Relaxed structures from a DFT study of an O vacancy near the interface of SiO2 on Si(001) (model 2)

They can include metastable forms and reference structures, such as a clean host or a free molecule. Learned potentials proposed many of the starting structures, and made any amorphous part.

A periodic cell (H6O83Si167, charge +1, net moment 1 μB), relaxed in r2SCAN:
256
Lattice="12.1738 0 0 0 12.1738 0 0.0833 -0.0539 29.9199" pbc="T T T"
H 12.139 8.159 0.06
Si 9.068 6.933 0.195
Si 7.017 10.738 0.539
Si 4.093 5.25 0.663
O 7.861 7.926 0.666
Si 0.926 0.399 0.829
O 8.601 5.567 0.934
H 3.524 1.227 1.142
Si 10.048 2.997 1.092
O 3.869 6.799 1.079
Si 11.164 7.743 1.085
Si 4.912 1.755 1.229
Si 0.012 4.089 1.208
O 2.036 11.416 1.17
Si 10.899 11.634 1.27
Si 7.317 8.834 1.936
O 2.979 9.094 1.918
Si 6.143 0.043 2.222
Si 8.728 4.585 2.239
Si 1.125 2.333 2.302
Si 4.733 3.759 2.369
Si 3.539 7.644 2.433
Si 9.911 1.141 2.494
Si 12.05 6.056 2.463
Si 10.988 9.639 2.469
Si 2.506 10.56 2.478
Si 6.731 4.27 3.545
Si 5.59 7.995 3.529
Si 9.025 9.18 3.636
Si 4.352 11.495 3.637
Si 7.921 0.654 3.652
Si 2.953 3.004 3.685
Si 1.784 6.664 3.721
Si 10.27 5.451 3.831
Si 0.62 10.215 3.849
Si 11.64 1.812 3.884
Si 6.127 6.121 4.916
Si 3.673 1.164 4.993
Si 7.301 2.475 5.006
Si 4.935 9.708 5.035
Si 8.484 10.986 5.036
Si 2.392 4.83 5.068
Si 9.636 7.341 5.058
Si 0.038 12.102 5.146
Si 10.97 3.652 5.175
Si 1.218 8.421 5.185
Si 4.285 5.48 6.333
Si 1.888 0.565 6.436
Si 5.481 1.833 6.372
Si 9.104 3.036 6.442
Si 7.849 6.705 6.429
Si 3.094 9.092 6.43
Si 6.697 10.362 6.434
Si 10.327 11.54 6.429
Si 0.613 4.271 6.505
Si 11.49 7.886 6.457
Si 4.88 3.661 7.743
Si 6.085 0.014 7.77
Si 9.731 1.197 7.785
Si 1.249 2.399 7.795
Si 8.501 4.875 7.786
Si 12.147 6.089 7.842
Si 3.677 7.269 7.775
Si 7.274 8.531 7.796
Si 10.931 9.725 7.809
Si 2.474 10.917 7.801
Si 7.915 0.594 9.139
Si 11.579 1.786 9.14
Si 3.063 3.045 9.143
Si 0.615 10.336 9.146
Si 6.683 4.259 9.152
Si 10.312 5.47 9.179
Si 1.827 6.72 9.156
Si 5.454 7.927 9.169
Si 9.098 9.128 9.161
Si 4.278 11.584 9.156
Si 3.656 1.215 10.533
Si 7.286 2.401 10.494
Si 10.945 3.608 10.488
Si 2.442 4.876 10.492
Si 6.103 6.107 10.508
Si 9.724 7.319 10.524
Si 1.218 8.537 10.546
Si 4.862 9.766 10.533
Si 8.522 10.958 10.525
Si 12.19 12.141 10.538
Si 9.113 2.976 11.843
Si 0.592 4.263 11.822
Si 1.841 0.587 11.917
Si 5.482 1.807 11.901
Si 4.272 5.492 11.851
Si 7.905 6.741 11.895
Si 11.533 7.948 11.895
Si 3.028 9.207 11.909
Si 6.691 10.392 11.88
Si 10.363 11.521 11.903
Si 8.504 4.831 13.136
Si 9.715 1.155 13.242
Si 1.222 2.46 13.19
Si 4.912 3.67 13.214
Si 12.112 6.073 13.173
Si 3.689 7.345 13.172
Si 6.035 -0.023 13.307
Si 7.357 8.621 13.255
Si 10.976 9.738 13.358
Si 2.419 10.968 13.395
Si 1.79 6.763 14.407
Si 11.566 1.836 14.525
Si 3.071 3.057 14.524
Si 10.263 5.428 14.526
Si 5.514 7.986 14.536
Si 7.884 0.546 14.636
Si 6.747 4.266 14.588
Si 9.138 9.197 14.748
Si 0.581 10.377 14.811
Si 4.265 11.529 14.789
Si 2.545 5.003 15.709
Si 6.365 6.226 15.832
Si 7.44 2.449 15.928
Si 10.919 3.614 15.899
Si 9.408 7.138 15.906
Si 3.656 1.314 15.994
Si 1.164 8.373 16.004
Si 12.115 0.172 16.076
Si 4.862 9.59 16.148
Si 8.488 11.023 16.203
O 7.871 6.679 16.466
Si 0.612 4.498 16.986
Si 4.232 6.059 17.026
Si 5.575 1.993 17.224
Si 11.501 7.307 17.159
Si 10.071 0.334 17.336
Si 3.218 8.238 17.325
Si 1.782 0.916 17.374
Si 9.298 2.677 17.423
O 12.14 5.875 17.635
Si 6.758 9.97 17.567
O 5.447 3.386 18.064
O 5.918 0.836 18.299
H 2.166 11.957 18.253
Si 1.519 3.014 18.528
O 11.362 8.108 18.553
Si 4.344 4.411 18.665
O 3.008 3.54 18.927
O 3.013 8.502 18.934
Si 5.976 11.586 19.049
O 9.875 10.15 19.185
O 8.86 7.82 19.434
Si 7.31 8.386 19.355
O 6.265 7.127 19.46
Si 10.452 11.638 19.461
Si 10.256 8.643 19.579
O 4.491 11.289 19.635
O 0.691 3.055 19.913
Si 8.92 3.142 19.906
O 12.031 11.642 19.881
O 4.876 4.949 20.087
O 7.91 1.921 20.231
O 7.005 11.679 20.303
O 10.37 2.804 20.547
Si 2.952 8.297 20.546
Si 5.423 6.363 20.64
H 7.093 9.186 20.581
O 9.604 0.001 20.739
O 2.307 0.018 20.8
O 8.289 4.403 20.759
Si 8.078 0.496 20.986
O 4.132 7.277 21.03
O 1.461 7.829 20.97
O 11.004 8.678 21
Si 3.619 11.242 20.994
Si 11.871 2.754 21.134
Si 0.732 12.095 21.182
O 3.187 9.716 21.264
O 0.117 1.312 21.724
Si 12.211 7.892 21.748
O 11.671 6.374 21.837
O 6.424 5.945 21.85
Si 7.445 4.704 22.144
O 4.529 11.707 22.233
O 12 3.813 22.325
O 0.653 10.994 22.331
H 7.849 0.573 22.43
O 6.675 3.349 22.633
Si 11.955 5.277 22.976
O 0.16 8.621 23.199
O 8.387 5.133 23.399
O 1.185 5.675 23.649
Si 12.233 10.197 23.585
O 5.007 1.577 23.705
Si 4.599 0.022 23.767
O 10.712 10.708 23.802
Si 6.174 2.637 24.009
O 10.86 5.38 24.145
O 3.146 11.954 24.441
Si 9.443 4.784 24.586
O 5.705 11.405 24.627
O 9.61 3.176 24.739
O 7.379 1.862 24.781
O 8.2 10.664 24.773
O 5.646 6.361 24.933
O 0.97 10.502 24.896
O 5.554 3.768 24.972
O 3.27 5.208 24.965
O 6.33 8.887 24.966
Si 9.728 11.092 25.027
Si 1.681 5.362 25.143
O 9.699 0.536 25.221
Si 8.87 1.915 25.425
Si 4.783 5.09 25.439
Si 6.724 10.403 25.352
Si 2.399 10.991 25.499
O 1.016 3.941 25.597
Si 6.041 7.604 25.885
O 3.33 9.718 25.863
O 9.086 5.458 26.015
O 1.286 6.593 26.136
O 10.285 10.179 26.239
O 2.941 2.417 26.553
O 0.469 1.53 26.819
Si 1.407 2.877 26.76
O 7.341 7.257 26.781
O 4.82 7.878 26.906
O 2.169 11.735 26.914
O 8.77 2.213 27.012
O 6.663 10.551 26.986
O 4.75 5.117 27.059
H 3.653 2.614 27.172
Si 8.244 6.015 27.274
Si 3.713 8.983 27.263
Si 1.077 7.403 27.529
O 11.997 8.47 27.459
Si 11.126 9.852 27.565
Si 0.908 0.207 27.68
O 7.301 4.792 27.787
O 2.397 8.284 27.887
O 12.015 11.179 27.858
O 5.417 2.898 28.084
O 1.168 3.659 28.142
Si 5.758 4.491 28.137
O 5.457 0.274 28.287
O 4.408 10.017 28.317
Si 5.808 10.852 28.356
O 9.294 0.135 28.495
Si 8.87 1.701 28.524
O 9.154 6.562 28.511
O 0.898 6.254 28.68
O 10.014 9.764 28.772
Si 5.849 1.655 29.043
O 1.262 0.725 29.181
O 7.446 1.779 29.282
Si 1.295 4.777 29.274
O 9.856 2.632 29.406
O 5.455 5.128 29.584
Si 9.393 11.075 29.579
O 2.853 4.737 29.772

A periodic cell (H6O83Si167, charge +1, net moment 1 μB), relaxed in r2SCAN:
256
Lattice="12.1738 0 0 0 12.1738 0 0.0833 -0.0539 29.9199" pbc="T T T"
H 12.079 8.15 0.051
Si 9.059 6.962 0.284
Si 7.055 10.747 0.544
Si 4.095 5.242 0.626
O 7.815 7.908 0.728
Si 0.946 0.416 0.822
O 8.604 5.549 0.93
O 3.812 6.778 1.045
H 3.543 1.23 1.062
Si 10.082 3.01 1.143
Si 11.155 7.758 1.131
O 2.043 11.419 1.146
Si 4.924 1.758 1.215
Si 0.035 4.114 1.239
Si 10.921 11.648 1.266
O 2.959 9.085 1.881
Si 7.293 8.852 1.98
Si 6.145 0.045 2.215
Si 1.132 2.336 2.307
Si 4.734 3.763 2.346
Si 8.726 4.582 2.252
Si 3.514 7.634 2.408
Si 9.917 1.137 2.501
Si 12.046 6.069 2.494
Si 10.984 9.664 2.484
Si 2.502 10.553 2.457
Si 6.723 4.264 3.538
Si 5.555 7.992 3.513
Si 7.919 0.65 3.648
Si 9.019 9.189 3.64
Si 4.342 11.483 3.614
Si 2.958 3.002 3.674
Si 1.785 6.67 3.724
Si 10.257 5.452 3.84
Si 0.627 10.219 3.842
Si 11.644 1.802 3.888
Si 6.102 6.113 4.9
Si 3.659 1.15 4.973
Si 7.281 2.464 4.997
Si 4.906 9.7 5.025
Si 8.467 10.984 5.037
Si 2.371 4.821 5.057
Si 9.613 7.34 5.059
Si 0.029 12.094 5.145
Si 10.945 3.638 5.17
Si 1.196 8.42 5.182
Si 4.265 5.458 6.314
Si 1.874 0.548 6.425
Si 5.46 1.805 6.356
Si 9.081 3.013 6.435
Si 7.826 6.684 6.411
Si 11.472 7.871 6.445
Si 3.072 9.08 6.416
Si 6.674 10.336 6.414
Si 10.31 11.525 6.418
Si 0.592 4.249 6.492
Si 4.844 3.632 7.72
Si 3.642 7.247 7.748
Si 6.058 12.157 7.747
Si 9.698 1.17 7.778
Si 1.213 2.375 7.779
Si 8.46 4.848 7.772
Si 12.106 6.064 7.823
Si 7.242 8.504 7.777
Si 10.899 9.707 7.794
Si 2.445 10.901 7.787
Si 7.877 0.551 9.126
Si 11.544 1.752 9.129
Si 3.028 3.01 9.121
Si 6.645 4.214 9.132
Si 1.794 6.688 9.124
Si 5.424 7.882 9.136
Si 9.067 9.092 9.136
Si 0.579 10.309 9.127
Si 4.255 11.539 9.13
Si 10.278 5.431 9.16
Si 3.622 1.17 10.493
Si 7.234 2.354 10.48
Si 10.893 3.567 10.474
Si 2.392 4.844 10.459
Si 6.042 6.058 10.48
Si 9.679 7.283 10.497
Si 1.178 8.501 10.512
Si 4.819 9.712 10.495
Si 8.469 10.908 10.509
Si 12.139 12.104 10.524
Si 9.063 2.921 11.825
Si 0.551 4.22 11.79
Si 4.216 5.441 11.827
Si 7.854 6.685 11.845
Si 1.816 0.523 11.872
Si 5.425 1.754 11.882
Si 11.497 7.9 11.861
Si 2.996 9.134 11.874
Si 6.631 10.32 11.856
Si 10.302 11.471 11.888
Si 1.208 2.404 13.122
Si 8.439 4.788 13.094
Si 12.066 6.03 13.145
Si 9.636 1.097 13.235
Si 4.834 3.617 13.193
Si 3.614 7.279 13.162
Si 7.273 8.534 13.218
Si 10.921 9.678 13.327
Si 2.378 10.893 13.342
Si 5.948 12.077 13.273
Si 11.563 1.747 14.422
Si 1.731 6.682 14.419
Si 3.009 2.999 14.518
Si 6.677 4.236 14.528
Si 10.203 5.388 14.47
Si 5.444 7.892 14.527
Si 7.769 0.469 14.616
Si 9.062 9.092 14.681
Si 0.557 10.289 14.756
Si 4.181 11.459 14.773
Si 10.914 3.544 15.742
Si 2.449 4.915 15.745
Si 7.274 2.412 15.863
Si 6.275 6.143 15.853
Si 9.322 7.064 15.883
Si 12.128 0.092 15.976
Si 3.554 1.244 15.991
Si 1.081 8.305 16.001
Si 4.773 9.504 16.114
Si 8.397 10.884 16.124
O 7.792 6.607 16.467
Si 9.314 2.407 17.018
Si 0.489 4.448 16.992
Si 10.062 0.138 17.131
Si 4.129 5.948 17.097
Si 5.432 1.961 17.224
Si 11.386 7.269 17.155
Si 3.138 8.165 17.306
Si 1.679 0.908 17.403
Si 6.666 9.859 17.538
O 12.009 5.828 17.625
O 6.009 0.786 18.186
O 5.043 3.185 18.234
H 2.061 11.934 18.263
Si 1.212 2.989 18.632
O 11.221 8.065 18.562
Si 4.054 4.33 18.816
O 2.974 8.515 18.913
Si 5.955 11.552 18.955
O 2.622 3.631 19.222
O 9.828 10.164 19.268
Si 10.459 11.653 19.313
Si 7.176 8.341 19.403
O 8.741 7.85 19.534
O 6.221 7.011 19.612
Si 10.161 8.636 19.614
O 4.467 11.379 19.585
O 0.07 2.902 19.841
O 12.012 11.707 19.831
O 4.736 4.872 20.203
O 7.012 11.677 20.199
O 9.598 0.218 20.485
O 7.749 2.03 20.548
Si 2.886 8.346 20.516
H 6.882 9.175 20.594
Si 5.255 6.309 20.716
O 2.288 0.064 20.798
Si 8.069 0.444 20.923
Si 3.61 11.291 20.946
O 3.991 7.262 21.045
O 1.385 7.947 20.951
O 10.906 8.642 21.041
O 8.322 4.737 21.187
O 3.213 9.757 21.218
Si 0.708 12.089 21.153
Si 11.717 2.695 21.359
Si 8.523 3.145 21.368
O 10.065 2.789 21.538
O 0.088 1.254 21.831
O 11.716 6.363 21.825
Si 12.159 7.916 21.758
O 6.14 5.951 22.083
O 0.653 10.903 22.218
O 4.543 11.748 22.18
O 0.086 3.832 22.347
H 7.965 0.31 22.386
Si 7.403 5.083 22.509
O 7.252 3.341 22.753
Si 12.034 5.295 22.976
O 0.108 8.622 23.226
O 5.208 1.597 23.567
Si 0.103 10.215 23.555
Si 4.692 0.048 23.706
O 1.198 5.781 23.706
O 8.24 5.493 23.808
O 10.788 10.812 23.795
Si 6.35 2.597 24.049
O 10.839 5.356 24.052
O 3.263 12.055 24.446
O 5.797 11.423 24.549
O 9.501 3.276 24.736
O 5.689 3.896 24.7
Si 9.482 4.902 24.739
O 1.084 10.563 24.802
O 8.284 10.755 24.78
O 7.424 1.805 24.935
O 3.32 5.169 24.917
O 5.633 6.454 24.87
O 6.443 8.924 24.945
Si 9.818 11.157 25.041
O 9.807 0.611 25.245
Si 1.741 5.384 25.164
Si 6.807 10.448 25.338
Si 4.846 5.13 25.352
Si 8.952 1.956 25.508
Si 2.484 11.06 25.467
O 1.047 3.963 25.571
O 3.409 9.783 25.839
Si 6.103 7.647 25.858
O 9.341 5.508 26.214
O 1.398 6.595 26.187
O 10.376 10.207 26.216
O 2.967 2.554 26.615
O 7.41 7.223 26.705
O 0.501 1.558 26.808
Si 1.401 2.93 26.78
O 4.899 7.937 26.89
O 2.216 11.797 26.875
O 4.888 5.089 26.955
O 6.713 10.59 26.96
O 8.899 2.286 27.071
Si 3.783 9.042 27.246
H 3.614 2.614 27.326
Si 8.324 6.063 27.352
O 12.066 8.493 27.452
Si 1.155 7.437 27.561
Si 11.187 9.872 27.568
Si 0.955 0.239 27.674
O 7.383 4.816 27.803
O 12.082 11.197 27.843
O 2.47 8.342 27.87
O 5.501 2.916 28.07
O 1.061 3.729 28.126
Si 5.83 4.507 28.119
O 5.55 0.314 28.262
O 4.466 10.076 28.297
Si 5.881 10.889 28.356
O 9.32 0.149 28.487
Si 8.944 1.722 28.577
O 9.157 6.675 28.585
O 0.975 6.31 28.724
O 10.054 9.789 28.746
Si 5.916 1.682 29.056
O 1.304 0.757 29.17
O 7.51 1.829 29.303
Si 1.303 4.801 29.294
O 9.941 2.634 29.447
O 5.454 5.177 29.527
Si 9.428 11.085 29.581
O 2.886 4.68 29.698

A periodic cell (H6O83Si167, charge -1, net moment 1 μB), relaxed in r2SCAN:
256
Lattice="12.1738 0 0 0 12.1738 0 0.0833 -0.0539 29.9199" pbc="T T T"
H 12.116 8.156 0.046
Si 9.061 6.938 0.204
Si 7.021 10.745 0.551
Si 4.087 5.253 0.668
O 7.856 7.939 0.653
Si 0.926 0.408 0.834
O 8.581 5.57 0.925
H 3.519 1.24 1.117
Si 10.046 3.01 1.092
O 3.859 6.803 1.068
Si 11.158 7.747 1.091
Si 4.907 1.761 1.231
Si 0.008 4.097 1.218
O 2.039 11.423 1.155
Si 10.903 11.642 1.268
Si 7.318 8.836 1.946
O 2.984 9.104 1.891
Si 6.14 0.051 2.229
Si 8.725 4.593 2.24
Si 1.126 2.34 2.305
Si 4.729 3.765 2.372
Si 3.538 7.655 2.429
Si 9.911 1.153 2.487
Si 12.05 6.066 2.47
Si 10.989 9.65 2.468
Si 2.507 10.565 2.47
Si 6.73 4.278 3.544
Si 5.586 8.005 3.518
Si 7.923 0.663 3.648
Si 9.027 9.186 3.629
Si 4.344 11.501 3.634
Si 2.953 3.009 3.691
Si 1.792 6.679 3.718
Si 10.264 5.463 3.826
Si 0.629 10.222 3.841
Si 11.637 1.818 3.884
Si 6.12 6.13 4.908
Si 3.672 1.171 4.992
Si 7.3 2.483 5
Si 4.935 9.716 5.032
Si 8.489 10.994 5.03
Si 2.389 4.843 5.067
Si 9.641 7.352 5.061
Si 0.043 12.11 5.143
Si 10.962 3.663 5.171
Si 1.216 8.433 5.187
Si 4.285 5.488 6.33
Si 1.887 0.568 6.438
Si 5.481 1.838 6.372
Si 9.103 3.039 6.442
Si 7.853 6.707 6.418
Si 3.099 9.099 6.425
Si 6.7 10.366 6.424
Si 10.331 11.543 6.425
Si 0.61 4.274 6.503
Si 11.499 7.889 6.462
Si 4.876 3.668 7.744
Si 6.091 0.02 7.764
Si 9.733 1.202 7.78
Si 1.244 2.403 7.793
Si 8.498 4.88 7.784
Si 12.145 6.093 7.845
Si 3.676 7.277 7.776
Si 7.278 8.537 7.789
Si 10.936 9.734 7.806
Si 2.476 10.926 7.8
Si 7.918 0.592 9.136
Si 11.577 1.785 9.142
Si 3.061 3.045 9.144
Si 0.616 10.339 9.145
Si 6.685 4.259 9.151
Si 10.316 5.468 9.178
Si 1.833 6.72 9.157
Si 5.464 7.928 9.161
Si 9.105 9.128 9.153
Si 4.284 11.584 9.151
Si 3.656 1.216 10.53
Si 7.287 2.398 10.494
Si 10.939 3.608 10.492
Si 2.442 4.878 10.495
Si 6.1 6.109 10.507
Si 9.725 7.322 10.522
Si 1.22 8.541 10.543
Si 4.87 9.771 10.523
Si 8.527 10.96 10.52
Si 12.19 12.143 10.541
Si 9.116 2.971 11.846
Si 0.593 4.257 11.825
Si 1.842 0.579 11.918
Si 5.482 1.802 11.899
Si 4.279 5.487 11.851
Si 7.913 6.737 11.893
Si 11.539 7.943 11.896
Si 3.041 9.2 11.899
Si 6.699 10.388 11.878
Si 10.362 11.517 11.906
Si 8.503 4.828 13.138
Si 9.713 1.151 13.247
Si 1.224 2.455 13.192
Si 4.912 3.665 13.221
Si 12.113 6.071 13.175
Si 3.69 7.345 13.167
Si 7.359 8.62 13.252
Si 6.037 12.146 13.309
Si 10.979 9.731 13.357
Si 2.424 10.96 13.388
Si 1.802 6.75 14.405
Si 11.567 1.828 14.527
Si 3.076 3.048 14.527
Si 10.264 5.423 14.529
Si 5.522 7.971 14.532
Si 7.881 0.541 14.641
Si 6.753 4.261 14.588
Si 9.144 9.183 14.747
Si 0.588 10.363 14.809
Si 4.265 11.516 14.79
Si 2.534 4.989 15.714
Si 6.363 6.219 15.835
Si 7.431 2.445 15.934
Si 10.918 3.608 15.904
Si 9.407 7.127 15.912
Si 3.658 1.304 15.995
Si 1.168 8.36 16.003
Si 12.121 0.161 16.073
Si 4.864 9.574 16.143
Si 8.493 11.014 16.199
O 7.87 6.672 16.483
Si 0.61 4.491 16.99
Si 4.233 6.043 17.026
Si 5.571 1.984 17.227
Si 11.503 7.294 17.158
Si 10.071 0.327 17.33
Si 3.221 8.221 17.319
Si 1.784 0.91 17.374
Si 9.3 2.663 17.419
Si 6.758 9.96 17.56
O 12.14 5.865 17.654
O 5.426 3.361 18.093
O 5.93 0.827 18.304
H 2.163 11.959 18.267
Si 1.512 3.007 18.523
O 11.367 8.096 18.561
Si 4.33 4.406 18.67
O 3.012 8.498 18.936
O 2.988 3.552 18.959
Si 5.982 11.574 19.044
O 9.882 10.145 19.192
Si 7.31 8.386 19.349
O 8.86 7.818 19.449
O 6.271 7.12 19.464
Si 10.455 11.638 19.451
Si 10.259 8.636 19.577
O 4.495 11.291 19.641
O 0.677 3.021 19.913
Si 8.92 3.133 19.899
O 12.033 11.639 19.888
O 4.873 4.942 20.096
O 7.907 1.918 20.247
O 7.005 11.67 20.309
Si 2.957 8.294 20.541
O 10.357 2.801 20.581
Si 5.423 6.357 20.635
H 7.087 9.175 20.582
O 9.607 -0.003 20.736
O 2.309 0.017 20.817
O 8.286 4.398 20.756
Si 8.08 0.487 20.984
O 4.136 7.276 21.035
O 1.468 7.827 20.983
O 11.006 8.673 21.005
Si 3.622 11.239 20.994
Si 11.867 2.741 21.14
Si 0.731 12.092 21.187
O 3.19 9.713 21.267
O 0.112 1.302 21.745
Si 12.213 7.888 21.748
O 11.674 6.369 21.837
O 6.421 5.941 21.854
Si 7.443 4.698 22.137
O 4.531 11.7 22.239
O 12.017 3.807 22.327
O 0.655 10.983 22.332
H 7.857 0.556 22.43
O 6.674 3.344 22.632
Si 11.958 5.271 22.973
O 0.155 8.614 23.205
O 8.381 5.128 23.399
Si 12.232 10.191 23.586
O 5.005 1.575 23.709
O 1.181 5.679 23.653
Si 4.599 0.019 23.769
O 10.711 10.707 23.801
Si 6.172 2.637 24.008
O 10.856 5.373 24.138
O 3.144 11.954 24.442
Si 9.439 4.781 24.585
O 5.704 11.406 24.632
O 9.608 3.173 24.734
O 7.376 1.863 24.784
O 8.197 10.661 24.768
O 5.639 6.366 24.93
O 0.97 10.5 24.895
O 5.551 3.772 24.963
O 3.268 5.212 24.963
O 6.328 8.888 24.965
Si 9.726 11.089 25.026
Si 1.68 5.37 25.148
O 9.695 0.534 25.215
Si 8.869 1.914 25.427
Si 4.78 5.092 25.44
Si 6.724 10.403 25.358
Si 2.397 10.993 25.501
O 1.015 3.95 25.601
Si 6.039 7.605 25.885
O 3.33 9.721 25.863
O 9.084 5.457 26.012
O 1.29 6.606 26.133
O 10.282 10.174 26.233
O 2.944 2.445 26.556
O 0.474 1.535 26.809
Si 1.405 2.888 26.768
O 7.341 7.254 26.773
O 4.818 7.882 26.904
O 2.17 11.743 26.911
O 8.776 2.215 27.009
O 6.668 10.546 26.987
O 4.75 5.119 27.056
H 3.649 2.611 27.193
Si 8.243 6.014 27.279
Si 3.716 8.992 27.268
Si 1.077 7.41 27.535
O 11.998 8.478 27.452
Si 11.121 9.858 27.567
Si 0.907 0.215 27.682
O 7.295 4.79 27.777
O 12.013 11.187 27.836
O 2.398 8.294 27.887
O 5.411 2.898 28.079
O 1.152 3.664 28.146
Si 5.753 4.49 28.141
O 5.473 0.28 28.274
O 4.414 10.028 28.311
Si 5.823 10.857 28.37
O 9.287 0.139 28.489
Si 8.874 1.707 28.528
O 9.15 6.564 28.51
O 0.899 6.255 28.672
O 10.01 9.775 28.767
Si 5.849 1.659 29.049
O 1.259 0.732 29.176
O 7.446 1.802 29.272
Si 1.29 4.78 29.288
O 9.866 2.64 29.396
O 5.451 5.133 29.581
Si 9.392 11.085 29.59
O 2.858 4.742 29.749
